Relaxed structures from a DFT study of S substituting for Si at the coincidence interface of tetragonal MoSi2(110) with Ru(0001)

They can include metastable forms and reference structures, such as a clean host or a free molecule. Learned potentials proposed many of the starting structures, and made any amorphous part.

A periodic cell (Mo42Ru76SSi83), relaxed in r2SCAN with the first 40 atoms held:
202
Lattice="11.2827 3.9183 0 2.2264 11.755 0 -0.1415 0.4858 22.0889" pbc="T T T"
Ru 4.517 6.763 18.339
Ru 7.718 11.385 18.328
Ru 2.118 11.882 18.348
Ru 8.414 4.146 18.404
Ru 5.794 4.339 18.433
Ru 3.049 4.601 18.406
Ru 10.044 6.391 18.44
Ru 10.327 11.201 18.42
Ru 9.198 13.716 18.431
Ru 4.152 2.087 18.53
Ru 1.459 2.294 18.458
Ru 1.868 7.049 18.457
Ru 11.603 8.72 18.48
Ru 8.821 8.961 18.473
Ru 7.291 6.722 18.571
Ru 6.128 9.218 18.63
Ru 3.401 9.275 18.559
Ru 4.854 11.588 18.589
Ru 11.992 13.379 18.613
Si 0.218 2.161 20.59
Si 4.746 4.825 20.564
Si 9.343 4.796 20.554
Si 2.537 6.048 20.6
Si 4.74 10 20.601
Si 9.266 10.03 20.606
Si 9.257 12.56 20.561
Mo 2.497 3.477 20.746
Mo 4.809 7.426 20.72
Si 2.464 8.647 20.668
Si 7.117 8.63 20.689
Mo 2.495 11.251 20.725
Mo 6.958 11.342 20.727
Mo 11.532 11.267 20.733
Si 4.717 12.712 20.682
Si 4.84 2.19 20.785
Mo 7.038 3.479 20.784
Si 7.064 5.976 20.786
Mo 9.29 7.379 20.767
Si 11.446 14.008 20.783
Si 11.501 8.676 20.881
Si 3.797 6.26 0.837
Si 6.021 10.17 0.842
Si 3.753 11.461 0.848
Si 8.262 11.471 0.841
Si 1.526 2.33 0.871
Si 6.068 2.343 0.899
Si 3.783 3.635 0.86
Si 8.309 3.632 0.867
Mo 1.537 4.947 0.884
Mo 6.036 4.949 0.89
Mo 10.567 4.934 0.892
Si 8.312 6.249 0.883
Si 1.509 7.547 0.862
Si 10.524 7.539 0.918
Si 6.036 7.557 0.862
Mo 3.779 8.853 0.87
Mo 8.28 8.873 0.873
Si 10.548 10.171 0.858
Mo 6.007 12.784 0.877
Mo 10.535 12.76 0.881
Si 12.811 14.082 0.875
Si 0.394 1.666 3.132
Mo 2.659 2.984 3.143
Mo 7.178 2.983 3.144
Si 4.923 4.296 3.139
Si 9.448 4.294 3.134
Si 2.647 5.591 3.141
Si 7.155 5.588 3.131
Mo 4.907 6.9 3.141
Mo 9.422 6.903 3.146
Si 2.66 8.213 3.12
Si 7.171 8.218 3.123
Si 11.698 8.216 3.139
Si 4.889 9.506 3.122
Si 9.407 9.512 3.123
Mo 2.641 10.815 3.141
Mo 7.153 10.822 3.135
Mo 11.674 10.818 3.138
Si 4.902 12.131 3.133
Si 9.417 12.13 3.131
Si 7.131 13.426 3.136
Si 11.653 13.42 3.125
Si 1.545 2.337 5.41
Si 6.063 2.342 5.405
Si 3.773 3.631 5.41
Si 8.299 3.631 5.397
Mo 1.526 4.943 5.399
Mo 6.039 4.949 5.401
Mo 10.562 4.941 5.4
Si 3.786 6.253 5.395
Si 8.311 6.251 5.397
Si 1.509 7.548 5.39
Si 6.013 7.544 5.389
Si 10.544 7.544 5.404
Mo 3.776 8.854 5.398
Mo 8.295 8.86 5.38
Si 6.041 10.179 5.395
Si 10.56 10.173 5.397
Si 3.757 11.469 5.397
Si 8.269 11.468 5.395
Mo 6.02 12.781 5.398
Mo 10.536 12.78 5.391
Si 12.811 14.091 5.396
Si 7.199 8.225 7.562
Si 4.9 9.534 7.643
Si 9.403 9.511 7.649
Mo 7.147 10.819 7.646
Mo 11.679 10.811 7.641
Si 11.648 13.416 7.631
Si 0.412 1.673 7.691
Mo 2.656 2.996 7.664
Mo 7.177 3.003 7.654
Si 4.923 4.299 7.676
Si 9.454 4.286 7.688
Si 2.631 5.583 7.691
Si 7.182 5.579 7.653
Mo 4.92 6.912 7.699
Mo 9.427 6.889 7.661
Si 2.65 8.208 7.675
Si 11.675 8.2 7.662
Mo 2.652 10.81 7.657
Si 4.904 12.144 7.686
Si 9.406 12.128 7.66
Si 7.131 13.437 7.654
S 6.043 7.553 9.827
Mo 8.256 8.855 9.839
Si 10.502 10.266 9.833
Mo 10.532 12.763 9.833
Si 8.354 13.976 9.832
Si 12.726 14.061 9.835
Mo 1.456 4.896 9.896
Mo 10.619 4.893 9.885
Mo 6.043 5.027 9.872
Si 10.435 7.632 9.937
Mo 3.829 8.834 9.861
Mo 6.025 12.845 9.888
Si 1.546 2.326 10.023
Si 3.834 3.684 9.973
Si 3.646 6.231 10.042
Si 8.378 6.157 10.032
Si 3.792 11.359 9.952
Si 8.3 3.673 10.065
Si 1.529 7.52 10.064
Si 6.064 10.273 10.054
Si 8.245 11.436 10.072
Ru 5.562 2.879 11.974
Ru 11.431 7.028 11.982
Ru 10.254 9.517 12.039
Ru 3.635 12.49 12.041
Ru 2.871 3.047 12.068
Ru 8.715 7.292 12.149
Ru 2.127 10.235 12.087
Ru 7.22 5.047 12.206
Ru 4.412 5.287 12.166
Ru 5.963 7.526 12.193
Ru 3.233 7.725 12.215
Ru 7.507 9.831 12.185
Ru 4.817 10.016 12.17
Ru 11.763 11.901 12.19
Ru 9.143 12.103 12.215
Ru 10.585 14.282 12.191
Ru 9.837 4.862 12.287
Ru 1.758 5.561 12.28
Ru 6.38 12.189 12.268
Ru 4.204 2.098 14.237
Ru 11.569 8.694 14.232
Ru 10.385 11.119 14.235
Ru 2.181 11.799 14.239
Ru 9.139 13.704 14.248
Ru 1.48 2.316 14.251
Ru 8.453 4.144 14.342
Ru 5.776 4.364 14.277
Ru 3.005 4.552 14.265
Ru 10.048 6.472 14.255
Ru 7.296 6.661 14.253
Ru 4.557 6.845 14.259
Ru 1.824 7.089 14.344
Ru 8.835 8.906 14.272
Ru 6.088 9.118 14.259
Ru 3.375 9.331 14.279
Ru 7.657 11.371 14.327
Ru 4.895 11.597 14.271
Ru 11.957 13.458 14.253
Ru 2.898 2.99 16.345
Ru 9.901 4.871 16.289
Ru 4.451 5.234 16.28
Ru 11.778 11.875 16.346
Ru 9.102 12.1 16.277
Ru 3.603 12.482 16.348
Ru 5.599 2.782 16.368
Ru 7.17 5.121 16.388
Ru 1.708 5.479 16.375
Ru 11.466 7.127 16.374
Ru 8.725 7.336 16.354
Ru 5.983 7.551 16.391
Ru 3.268 7.773 16.36
Ru 10.258 9.58 16.378
Ru 7.508 9.775 16.363
Ru 4.79 10.014 16.372
Ru 2.071 10.225 16.378
Ru 6.317 12.28 16.378
Ru 10.641 14.298 16.372

A periodic cell (Mo42Ru76SSi83), relaxed in r2SCAN with the first 40 atoms held:
202
Lattice="11.2827 3.9183 0 2.2264 11.755 0 -0.1415 0.4858 22.0889" pbc="T T T"
Ru 4.517 6.763 18.339
Ru 7.718 11.385 18.328
Ru 2.118 11.882 18.348
Ru 8.414 4.146 18.404
Ru 5.794 4.339 18.433
Ru 3.049 4.601 18.406
Ru 10.044 6.391 18.44
Ru 10.327 11.201 18.42
Ru 9.198 13.716 18.431
Ru 4.152 2.087 18.53
Ru 1.459 2.294 18.458
Ru 1.868 7.049 18.457
Ru 11.603 8.72 18.48
Ru 8.821 8.961 18.473
Ru 7.291 6.722 18.571
Ru 6.128 9.218 18.63
Ru 3.401 9.275 18.559
Ru 4.854 11.588 18.589
Ru 11.992 13.379 18.613
Si 0.218 2.161 20.59
Si 4.746 4.825 20.564
Si 9.343 4.796 20.554
Si 2.537 6.048 20.6
Si 4.74 10 20.601
Si 9.266 10.03 20.606
Si 9.257 12.56 20.561
Mo 2.497 3.477 20.746
Mo 4.809 7.426 20.72
Si 2.464 8.647 20.668
Si 7.117 8.63 20.689
Mo 2.495 11.251 20.725
Mo 6.958 11.342 20.727
Mo 11.532 11.267 20.733
Si 4.717 12.712 20.682
Si 4.84 2.19 20.785
Mo 7.038 3.479 20.784
Si 7.064 5.976 20.786
Mo 9.29 7.379 20.767
Si 11.446 14.008 20.783
Si 11.501 8.676 20.881
Si 3.802 6.263 0.837
Si 6.027 10.173 0.842
Si 3.758 11.464 0.846
Si 8.267 11.473 0.84
Si 1.531 2.334 0.871
Si 6.072 2.346 0.898
Si 3.788 3.639 0.859
Si 8.314 3.635 0.865
Mo 10.572 4.938 0.892
Mo 1.541 4.95 0.884
Mo 6.041 4.952 0.891
Si 8.316 6.252 0.884
Si 1.514 7.549 0.862
Si 10.529 7.543 0.918
Si 6.041 7.56 0.863
Mo 3.783 8.856 0.869
Mo 8.285 8.876 0.874
Si 10.552 10.173 0.859
Mo 6.011 12.787 0.877
Mo 10.54 12.763 0.88
Si 12.815 14.085 0.873
Si 0.403 1.673 3.128
Mo 2.668 2.991 3.142
Mo 7.188 2.989 3.141
Si 4.932 4.303 3.141
Si 9.456 4.3 3.132
Si 2.655 5.597 3.14
Si 7.163 5.595 3.131
Mo 4.916 6.909 3.14
Mo 9.432 6.909 3.148
Si 2.67 8.219 3.12
Si 7.181 8.225 3.126
Si 11.707 8.222 3.141
Si 4.9 9.513 3.12
Si 9.414 9.517 3.13
Mo 2.65 10.823 3.139
Mo 7.161 10.828 3.136
Mo 11.682 10.823 3.138
Si 4.911 12.138 3.132
Si 9.424 12.134 3.125
Si 7.141 13.432 3.133
Si 11.661 13.426 3.122
Si 1.557 2.348 5.407
Si 6.076 2.351 5.404
Si 3.785 3.641 5.409
Si 8.308 3.643 5.39
Mo 10.579 4.945 5.401
Mo 1.538 4.953 5.399
Mo 6.056 4.954 5.398
Si 3.801 6.261 5.394
Si 8.321 6.263 5.401
Si 1.521 7.554 5.386
Si 6.03 7.557 5.393
Si 10.556 7.553 5.407
Mo 3.784 8.875 5.396
Mo 8.306 8.868 5.39
Si 6.055 10.187 5.399
Si 10.572 10.182 5.401
Si 3.774 11.478 5.388
Si 8.282 11.477 5.398
Mo 6.033 12.792 5.396
Mo 10.547 12.787 5.382
Si 12.829 14.104 5.385
Mo 7.202 3.015 7.649
Si 7.207 8.236 7.619
Mo 7.167 10.843 7.645
Mo 11.698 10.829 7.647
Si 11.65 13.423 7.56
Si 0.428 1.687 7.689
Mo 2.67 2.995 7.663
Si 4.94 4.308 7.675
Si 9.451 4.316 7.663
Si 2.655 5.589 7.699
Si 7.181 5.608 7.676
Mo 4.913 6.914 7.655
Mo 9.453 6.897 7.664
Si 2.671 8.198 7.651
Si 11.697 8.214 7.666
Si 4.923 9.525 7.665
Si 9.426 9.528 7.652
Mo 2.654 10.814 7.692
Si 9.43 12.144 7.678
Si 4.936 12.155 7.667
Si 7.159 13.454 7.654
Si 6.091 7.59 9.761
Mo 8.309 8.892 9.844
Mo 10.619 12.818 9.841
Si 8.416 13.993 9.847
S 12.821 14.123 9.848
Mo 1.505 4.896 9.896
Mo 10.628 4.86 9.866
Mo 6.053 5.005 9.884
Si 10.471 7.66 9.915
Mo 3.768 8.888 9.86
Si 10.533 10.31 9.866
Si 3.949 11.441 9.925
Mo 6.077 12.861 9.888
Si 1.565 2.321 10.031
Si 3.848 3.691 9.972
Si 8.331 6.233 10.024
Si 3.787 6.304 10.02
Si 8.258 11.455 10.048
Si 8.286 3.742 10.109
Si 1.572 7.433 10.096
Si 6.098 10.168 10.066
Ru 11.411 7.002 11.944
Ru 5.54 2.858 11.979
Ru 3.597 12.461 12.043
Ru 2.857 3.044 12.068
Ru 10.243 9.519 12.063
Ru 2.061 10.218 12.125
Ru 7.205 5.049 12.217
Ru 4.392 5.271 12.159
Ru 8.711 7.29 12.161
Ru 5.933 7.514 12.155
Ru 3.213 7.716 12.208
Ru 7.5 9.84 12.194
Ru 4.792 10.027 12.166
Ru 11.749 11.894 12.193
Ru 9.136 12.099 12.197
Ru 10.561 14.282 12.206
Ru 9.827 4.856 12.274
Ru 1.734 5.548 12.288
Ru 6.363 12.187 12.27
Ru 4.191 2.093 14.241
Ru 1.472 2.308 14.249
Ru 11.557 8.684 14.237
Ru 10.371 11.119 14.24
Ru 2.168 11.795 14.238
Ru 8.443 4.143 14.343
Ru 5.765 4.358 14.276
Ru 2.992 4.549 14.267
Ru 10.043 6.464 14.251
Ru 7.283 6.665 14.252
Ru 4.549 6.841 14.252
Ru 1.813 7.081 14.342
Ru 8.826 8.904 14.278
Ru 6.074 9.113 14.25
Ru 3.365 9.326 14.273
Ru 7.645 11.373 14.324
Ru 4.882 11.591 14.274
Ru 11.934 13.448 14.262
Ru 9.122 13.694 14.254
Ru 2.891 2.989 16.346
Ru 9.894 4.871 16.291
Ru 4.445 5.233 16.278
Ru 11.773 11.871 16.347
Ru 9.095 12.096 16.281
Ru 3.595 12.479 16.348
Ru 5.591 2.781 16.37
Ru 7.163 5.12 16.386
Ru 1.703 5.476 16.377
Ru 11.46 7.121 16.372
Ru 8.719 7.334 16.355
Ru 5.977 7.55 16.387
Ru 3.264 7.769 16.358
Ru 10.254 9.576 16.379
Ru 7.499 9.773 16.363
Ru 4.783 10.008 16.368
Ru 2.064 10.222 16.38
Ru 6.311 12.276 16.383
Ru 10.633 14.297 16.374

A periodic cell (Mo42Ru76SSi83), relaxed in r2SCAN with the first 40 atoms held:
202
Lattice="11.2827 3.9183 0 2.2264 11.755 0 -0.1415 0.4858 22.0889" pbc="T T T"
Ru 4.517 6.763 18.339
Ru 7.718 11.385 18.328
Ru 2.118 11.882 18.348
Ru 8.414 4.146 18.404
Ru 5.794 4.339 18.433
Ru 3.049 4.601 18.406
Ru 10.044 6.391 18.44
Ru 10.327 11.201 18.42
Ru 9.198 13.716 18.431
Ru 4.152 2.087 18.53
Ru 1.459 2.294 18.458
Ru 1.868 7.049 18.457
Ru 11.603 8.72 18.48
Ru 8.821 8.961 18.473
Ru 7.291 6.722 18.571
Ru 6.128 9.218 18.63
Ru 3.401 9.275 18.559
Ru 4.854 11.588 18.589
Ru 11.992 13.379 18.613
Si 0.218 2.161 20.59
Si 4.746 4.825 20.564
Si 9.343 4.796 20.554
Si 2.537 6.048 20.6
Si 4.74 10 20.601
Si 9.266 10.03 20.606
Si 9.257 12.56 20.561
Mo 2.497 3.477 20.746
Mo 4.809 7.426 20.72
Si 2.464 8.647 20.668
Si 7.117 8.63 20.689
Mo 2.495 11.251 20.725
Mo 6.958 11.342 20.727
Mo 11.532 11.267 20.733
Si 4.717 12.712 20.682
Si 4.84 2.19 20.785
Mo 7.038 3.479 20.784
Si 7.064 5.976 20.786
Mo 9.29 7.379 20.767
Si 11.446 14.008 20.783
Si 11.501 8.676 20.881
Si 3.785 6.267 0.836
Si 6.008 10.176 0.84
Si 3.739 11.467 0.847
Si 8.25 11.478 0.842
Si 1.512 2.337 0.869
Si 6.055 2.35 0.897
Si 3.77 3.643 0.859
Si 8.297 3.639 0.867
Mo 10.553 4.941 0.891
Mo 1.524 4.954 0.885
Mo 6.024 4.955 0.889
Si 8.299 6.257 0.883
Si 10.511 7.548 0.918
Si 1.495 7.553 0.864
Si 6.024 7.564 0.864
Mo 3.765 8.859 0.87
Mo 8.268 8.88 0.874
Si 10.535 10.177 0.859
Mo 5.994 12.79 0.874
Mo 10.522 12.767 0.881
Si 12.798 14.089 0.875
Si 0.367 1.679 3.13
Mo 2.634 2.998 3.137
Mo 7.156 2.997 3.143
Si 4.9 4.311 3.135
Si 9.423 4.308 3.133
Si 2.621 5.606 3.14
Si 7.132 5.604 3.129
Mo 4.884 6.915 3.139
Mo 9.398 6.917 3.148
Si 2.636 8.226 3.122
Si 7.147 8.233 3.125
Si 11.672 8.23 3.14
Si 4.864 9.519 3.123
Si 9.38 9.525 3.131
Mo 2.614 10.829 3.139
Mo 7.127 10.835 3.134
Mo 11.647 10.832 3.142
Si 4.873 12.143 3.123
Si 9.393 12.143 3.13
Si 7.107 13.44 3.13
Si 11.629 13.434 3.125
Si 1.504 2.358 5.399
Si 6.034 2.365 5.392
Si 3.733 3.653 5.396
Si 8.266 3.655 5.398
Mo 1.488 4.965 5.399
Mo 6.01 4.962 5.395
Mo 10.526 4.959 5.401
Si 3.751 6.276 5.389
Si 8.275 6.272 5.403
Si 1.472 7.569 5.395
Si 5.983 7.566 5.395
Si 10.506 7.565 5.408
Mo 3.738 8.88 5.396
Mo 8.256 8.881 5.392
Si 6.003 10.197 5.399
Si 10.523 10.193 5.402
Si 3.719 11.486 5.396
Si 8.229 11.485 5.39
Mo 5.978 12.8 5.38
Mo 10.499 12.804 5.397
Si 12.774 14.111 5.396
Si 4.865 4.338 7.638
Si 7.146 8.244 7.622
Mo 7.104 10.861 7.646
Si 9.359 12.141 7.642
Si 11.6 13.449 7.648
Si 7.07 13.451 7.566
Si 0.37 1.705 7.68
Mo 2.614 3.013 7.651
Mo 7.109 3.016 7.674
Si 9.409 4.319 7.696
Si 2.585 5.619 7.693
Si 7.124 5.609 7.677
Mo 4.854 6.919 7.652
Mo 9.39 6.912 7.66
Si 2.604 8.239 7.671
Si 11.628 8.235 7.669
Si 4.863 9.537 7.66
Si 9.358 9.536 7.661
Mo 2.604 10.841 7.662
Mo 11.624 10.855 7.658
Si 4.859 12.163 7.678
Si 6.017 7.594 9.756
Mo 10.393 12.854 9.841
S 8.278 14.066 9.83
Si 3.689 3.784 9.922
Mo 1.417 4.948 9.888
Mo 5.994 4.954 9.879
Mo 10.592 4.952 9.886
Si 10.416 7.641 9.949
Mo 3.747 8.883 9.867
Mo 8.237 8.882 9.854
Si 10.449 10.349 9.856
Si 3.765 11.392 9.928
Mo 6.011 12.89 9.873
Si 12.677 14.086 9.87
Si 1.53 2.354 10.021
Si 8.253 6.255 10.017
Si 1.525 7.522 10.038
Si 6.024 10.19 10.043
Si 8.36 3.772 10.133
Si 3.726 6.31 10.058
Si 8.163 11.432 10.125
Ru 5.662 2.81 12.046
Ru 2.922 3.035 12.043
Ru 11.455 7.033 11.996
Ru 10.294 9.509 12.024
Ru 3.67 12.495 12.005
Ru 8.757 7.279 12.148
Ru 2.142 10.224 12.105
Ru 11.775 11.908 12.148
Ru 7.251 5.046 12.204
Ru 4.439 5.261 12.176
Ru 5.984 7.507 12.159
Ru 3.256 7.718 12.223
Ru 7.525 9.833 12.197
Ru 4.83 10.015 12.176
Ru 9.161 12.085 12.242
Ru 6.4 12.191 12.247
Ru 10.613 14.283 12.216
Ru 9.874 4.849 12.298
Ru 1.789 5.553 12.279
Ru 4.224 2.101 14.226
Ru 1.5 2.313 14.249
Ru 11.592 8.691 14.234
Ru 10.416 11.109 14.238
Ru 2.207 11.794 14.242
Ru 8.471 4.145 14.344
Ru 5.791 4.364 14.281
Ru 3.021 4.543 14.264
Ru 10.067 6.468 14.262
Ru 7.319 6.659 14.251
Ru 4.582 6.838 14.255
Ru 1.835 7.084 14.336
Ru 8.854 8.905 14.268
Ru 6.102 9.11 14.255
Ru 3.389 9.327 14.287
Ru 7.667 11.366 14.329
Ru 4.913 11.601 14.264
Ru 11.975 13.447 14.257
Ru 9.167 13.691 14.266
Ru 2.911 2.986 16.345
Ru 9.911 4.869 16.291
Ru 4.46 5.23 16.281
Ru 11.791 11.87 16.349
Ru 9.113 12.091 16.28
Ru 3.615 12.48 16.347
Ru 5.608 2.78 16.37
Ru 7.177 5.122 16.388
Ru 1.717 5.478 16.376
Ru 11.479 7.125 16.375
Ru 8.732 7.337 16.354
Ru 5.993 7.548 16.387
Ru 3.277 7.768 16.358
Ru 10.267 9.575 16.38
Ru 7.515 9.771 16.364
Ru 4.8 10.013 16.371
Ru 2.081 10.222 16.381
Ru 6.323 12.28 16.376
Ru 10.656 14.295 16.377

A periodic cell (Mo42Ru76SSi83), relaxed in r2SCAN with the first 40 atoms held:
202
Lattice="11.2827 3.9183 0 2.2264 11.755 0 -0.1415 0.4858 22.0889" pbc="T T T"
Ru 4.517 6.763 18.339
Ru 7.718 11.385 18.328
Ru 2.118 11.882 18.348
Ru 8.414 4.146 18.404
Ru 5.794 4.339 18.433
Ru 3.049 4.601 18.406
Ru 10.044 6.391 18.44
Ru 10.327 11.201 18.42
Ru 9.198 13.716 18.431
Ru 4.152 2.087 18.53
Ru 1.459 2.294 18.458
Ru 1.868 7.049 18.457
Ru 11.603 8.72 18.48
Ru 8.821 8.961 18.473
Ru 7.291 6.722 18.571
Ru 6.128 9.218 18.63
Ru 3.401 9.275 18.559
Ru 4.854 11.588 18.589
Ru 11.992 13.379 18.613
Si 0.218 2.161 20.59
Si 4.746 4.825 20.564
Si 9.343 4.796 20.554
Si 2.537 6.048 20.6
Si 4.74 10 20.601
Si 9.266 10.03 20.606
Si 9.257 12.56 20.561
Mo 2.497 3.477 20.746
Mo 4.809 7.426 20.72
Si 2.464 8.647 20.668
Si 7.117 8.63 20.689
Mo 2.495 11.251 20.725
Mo 6.958 11.342 20.727
Mo 11.532 11.267 20.733
Si 4.717 12.712 20.682
Si 4.84 2.19 20.785
Mo 7.038 3.479 20.784
Si 7.064 5.976 20.786
Mo 9.29 7.379 20.767
Si 11.446 14.008 20.783
Si 11.501 8.676 20.881
Si 3.795 6.252 0.835
Si 6.019 10.162 0.841
Si 3.751 11.453 0.849
Si 8.26 11.464 0.842
Si 1.524 2.322 0.87
Si 6.065 2.335 0.899
Si 3.78 3.627 0.861
Si 8.307 3.624 0.868
Mo 1.534 4.94 0.884
Mo 6.034 4.94 0.889
Mo 10.564 4.926 0.891
Si 8.309 6.24 0.882
Si 1.508 7.54 0.862
Si 6.033 7.548 0.862
Si 10.523 7.531 0.916
Mo 3.776 8.845 0.869
Mo 8.278 8.866 0.871
Si 10.546 10.163 0.856
Mo 6.004 12.776 0.877
Mo 10.533 12.752 0.88
Si 12.809 14.075 0.875
Si 0.39 1.65 3.131
Mo 2.656 2.968 3.142
Mo 7.175 2.966 3.144
Si 4.92 4.28 3.14
Si 9.444 4.278 3.134
Si 2.645 5.576 3.137
Si 7.151 5.572 3.129
Mo 4.903 6.885 3.137
Mo 9.418 6.887 3.142
Si 2.658 8.198 3.121
Si 7.165 8.202 3.114
Si 11.695 8.201 3.136
Si 4.885 9.492 3.123
Si 9.401 9.497 3.123
Mo 2.636 10.801 3.141
Mo 7.148 10.807 3.134
Mo 11.67 10.804 3.138
Si 4.898 12.116 3.135
Si 9.414 12.115 3.129
Si 7.127 13.411 3.137
Si 11.65 13.406 3.124
Si 1.54 2.314 5.406
Si 6.056 2.32 5.407
Si 3.767 3.61 5.412
Si 8.293 3.607 5.401
Mo 1.521 4.922 5.393
Mo 6.038 4.92 5.398
Mo 10.557 4.918 5.399
Si 3.783 6.232 5.392
Si 8.301 6.225 5.392
Si 1.508 7.527 5.391
Si 6.011 7.524 5.388
Si 10.536 7.519 5.393
Mo 3.768 8.838 5.397
Mo 8.282 8.835 5.373
Si 6.033 10.156 5.399
Si 10.561 10.156 5.385
Si 3.752 11.445 5.402
Si 8.259 11.446 5.389
Mo 6.015 12.759 5.403
Mo 10.531 12.758 5.393
Si 12.805 14.069 5.397
Mo 9.424 6.864 7.642
Si 7.183 8.19 7.608
Si 11.677 8.159 7.63
Si 9.388 9.479 7.564
Mo 11.654 10.774 7.641
Si 9.39 12.107 7.641
Si 11.641 13.382 7.641
Si 0.407 1.638 7.687
Mo 2.646 2.97 7.669
Mo 7.18 2.961 7.668
Si 4.917 4.272 7.669
Si 9.447 4.257 7.686
Si 2.624 5.564 7.698
Si 7.163 5.561 7.669
Mo 4.895 6.874 7.655
Si 2.646 8.178 7.679
Si 4.902 9.489 7.659
Mo 2.643 10.782 7.663
Mo 7.151 10.795 7.651
Si 4.899 12.112 7.691
Si 7.125 13.411 7.67
Si 6.092 7.538 9.757
Mo 8.338 8.864 9.831
S 10.518 10.181 9.831
Mo 10.532 12.629 9.839
Mo 1.418 4.906 9.88
Mo 10.604 4.864 9.889
Mo 6.041 4.952 9.878
Si 10.451 7.474 9.895
Mo 3.81 8.83 9.877
Mo 6.004 12.82 9.893
Si 8.378 13.953 9.87
Si 12.71 14.008 9.851
Si 1.539 2.328 10.029
Si 3.833 3.655 9.955
Si 8.288 6.2 10.038
Si 3.758 6.253 10.027
Si 6.073 10.122 10.036
Si 3.793 11.351 9.954
Si 8.305 3.684 10.051
Si 1.618 7.509 10.138
Si 8.152 11.451 10.108
Ru 5.576 2.878 12.012
Ru 2.871 3.073 12.047
Ru 11.434 7.073 11.986
Ru 3.644 12.51 12.032
Ru 8.74 7.308 12.148
Ru 10.273 9.602 12.077
Ru 2.127 10.259 12.088
Ru 7.23 5.067 12.208
Ru 4.42 5.291 12.17
Ru 5.95 7.547 12.157
Ru 3.245 7.738 12.231
Ru 7.513 9.866 12.175
Ru 4.821 10.049 12.16
Ru 11.775 11.925 12.226
Ru 9.145 12.112 12.225
Ru 10.594 14.289 12.153
Ru 9.841 4.876 12.289
Ru 1.762 5.575 12.273
Ru 6.383 12.221 12.279
Ru 4.205 2.117 14.242
Ru 7.302 6.682 14.249
Ru 11.573 8.707 14.232
Ru 2.185 11.815 14.241
Ru 9.15 13.72 14.248
Ru 1.484 2.327 14.252
Ru 8.457 4.155 14.338
Ru 5.784 4.376 14.28
Ru 3.002 4.564 14.264
Ru 10.052 6.483 14.255
Ru 4.572 6.853 14.257
Ru 1.827 7.096 14.347
Ru 8.844 8.918 14.261
Ru 6.093 9.133 14.251
Ru 3.379 9.349 14.277
Ru 10.388 11.143 14.255
Ru 7.654 11.385 14.326
Ru 4.898 11.612 14.275
Ru 11.96 13.483 14.257
Ru 2.899 3 16.345
Ru 9.901 4.878 16.292
Ru 4.453 5.239 16.28
Ru 9.1 12.11 16.28
Ru 3.604 12.489 16.35
Ru 5.602 2.789 16.37
Ru 7.173 5.129 16.386
Ru 1.71 5.484 16.377
Ru 11.468 7.133 16.373
Ru 8.726 7.348 16.351
Ru 5.987 7.56 16.388
Ru 3.273 7.779 16.358
Ru 10.26 9.584 16.381
Ru 7.51 9.779 16.362
Ru 4.794 10.019 16.371
Ru 2.074 10.232 16.38
Ru 11.784 11.886 16.35
Ru 6.318 12.287 16.381
Ru 10.643 14.306 16.375
